Relaxed surfaces of V5O9 (P-1)

Miller indices refer to the conventional cell with roughly a = 5.5 Å, b = 7.0 Å, c = 8.4 Å, alpha = 69.5°, beta = 75.1°, gamma = 71.0°. A slab's termination, or an adsorbate's site, needn't be the most stable one. Unless it was free, the lattice is the bulk crystal's, which may come from another functional.

A (10-2) slab with CO added as an adsorbate (1 C, 55 O and 30 V atoms, net moment 42 μB), relaxed in r2SCAN with the first 44 atoms held:
86
Lattice="6.9835 0 0 -0.399 13.9444 0 0 0 23.2112" pbc="T T F"
O 4.785 5.412 6.066
O 5.858 2.82 6.377
O 4.586 9.8 6.415
O 6.875 0.233 6.558
O 1.309 8.806 6.823
O 0.091 11.407 6.819
O 6.001 7.644 7.009
V 6.425 9.572 7.047
V 5.348 4.347 7.212
O 0.207 5.143 7.214
O 2.474 6.136 7.173
V 3.038 9.585 7.224
V 6.574 1.655 7.443
O 1.283 2.553 7.375
V 4.324 6.782 7.402
O 3.574 3.475 7.532
V 0.743 6.964 7.457
O 1.925 13.853 7.555
V 1.852 4.356 7.741
V 0.166 12.839 7.693
V 2.959 1.737 7.909
V 3.563 12.914 7.915
O 4.755 0.875 8.076
O 2.803 11.168 8.061
O 3.636 8.334 8.38
O 5.378 12.442 8.538
O 4.9 5.661 8.683
O 6.469 9.744 8.847
O 6.068 3.128 8.921
O 0.213 0.573 9.123
O 0.704 7.108 9.193
O 1.741 4.469 9.485
O 0.795 12.172 9.586
O 2.561 1.775 9.682
V 5.402 0.065 9.821
O 3.135 13.144 9.823
V 5.944 11.205 10.005
V 1.78 0.038 10.117
V 2.497 11.186 10.1
O 1.873 9.443 10.191
O 4.242 10.51 10.209
V 0.155 8.61 10.356
V 3.647 8.61 10.356
O 3.052 6.709 10.502
O 5.421 7.771 10.522
V 5.904 3.248 10.596
V 4.79 6.024 10.618
V 1.353 6.015 10.704
V 2.315 3.214 10.892
O 4.158 4.08 10.893
O 5.133 1.501 11.022
O 6.503 5.053 11.124
O 5.556 12.751 11.225
O 6.591 10.112 11.517
O 0.508 2.708 11.577
O 1.63 0.148 11.791
O 0.832 7.479 11.864
O 2.399 11.56 12.027
O 1.927 4.775 12.167
O 3.663 8.89 12.327
O 2.943 2.401 12.635
O 4.487 6.057 12.641
V 4.737 1.542 12.79
V 3.725 4.325 12.903
V 0.152 4.381 13.003
V 5.446 12.864 12.969
O 5.387 3.361 13.122
O 3.727 13.75 13.179
O 6.415 0.725 13.328
V 1.122 1.62 13.259
V 6.555 10.26 13.253
V 2.974 10.439 13.308
V 4.268 7.642 13.484
O 4.824 11.085 13.54
O 0.107 12.079 13.496
V 1.953 12.877 13.497
V 0.879 7.651 13.663
O 1.296 9.581 13.701
O 0.236 5.81 13.887
O 5.993 8.414 13.888
O 0.815 3.041 14.146
O 1.838 0.462 14.33
O 2.719 7.438 14.3
O 2.514 11.811 14.643
C 3.228 4.49 14.922
O 2.993 4.546 16.026

A (10-2) slab (54 O and 30 V atoms, net moment 42 μB), relaxed in r2SCAN with the first 44 atoms held:
84
Lattice="6.9835 0 0 -0.399 13.9444 0 0 0 23.2112" pbc="T T F"
O 4.785 5.412 6.066
O 5.858 2.82 6.377
O 4.586 9.8 6.415
O 6.875 0.233 6.558
O 1.309 8.806 6.823
O 0.091 11.407 6.819
O 6.001 7.644 7.009
V 6.425 9.572 7.047
V 5.348 4.347 7.212
O 0.207 5.143 7.214
O 2.474 6.136 7.173
V 3.038 9.585 7.224
V 6.574 1.655 7.443
O 1.283 2.553 7.375
V 4.324 6.782 7.402
O 3.574 3.475 7.532
V 0.743 6.964 7.457
O 1.925 13.853 7.555
V 1.852 4.356 7.741
V 0.166 12.839 7.693
V 2.959 1.737 7.909
V 3.563 12.914 7.915
O 4.755 0.875 8.076
O 2.803 11.168 8.061
O 3.636 8.334 8.38
O 5.378 12.442 8.538
O 4.9 5.661 8.683
O 6.469 9.744 8.847
O 6.068 3.128 8.921
O 0.213 0.573 9.123
O 0.704 7.108 9.193
O 1.741 4.469 9.485
O 0.795 12.172 9.586
O 2.561 1.775 9.682
V 5.402 0.065 9.821
O 3.135 13.144 9.823
V 5.944 11.205 10.005
V 1.78 0.038 10.117
V 2.497 11.186 10.1
O 1.873 9.443 10.191
O 4.242 10.51 10.209
V 0.155 8.61 10.356
V 3.647 8.61 10.356
O 3.052 6.709 10.502
O 5.422 7.776 10.521
V 5.914 3.237 10.594
V 4.797 6.033 10.611
V 1.35 6.014 10.706
V 2.291 3.21 10.891
O 4.16 4.076 10.888
O 5.133 1.5 11.03
O 6.499 5.048 11.125
O 5.554 12.751 11.226
O 6.591 10.111 11.518
O 0.497 2.702 11.589
O 1.625 0.147 11.79
O 0.826 7.476 11.866
O 2.394 11.558 12.028
O 1.917 4.778 12.173
O 3.659 8.886 12.331
O 2.938 2.401 12.637
O 4.492 6.052 12.65
V 4.734 1.538 12.803
V 3.732 4.307 12.797
V 0.144 4.379 13.018
V 5.443 12.864 12.97
O 5.369 3.367 13.157
O 3.721 13.744 13.18
O 6.411 0.722 13.337
V 1.12 1.621 13.268
V 6.552 10.256 13.254
V 2.971 10.436 13.309
V 4.257 7.634 13.487
O 4.821 11.084 13.539
O 0.105 12.077 13.497
V 1.947 12.872 13.499
V 0.869 7.647 13.664
O 1.293 9.575 13.702
O 0.22 5.812 13.892
O 5.985 8.413 13.889
O 0.818 3.042 14.154
O 1.835 0.456 14.334
O 2.709 7.419 14.295
O 2.51 11.807 14.646
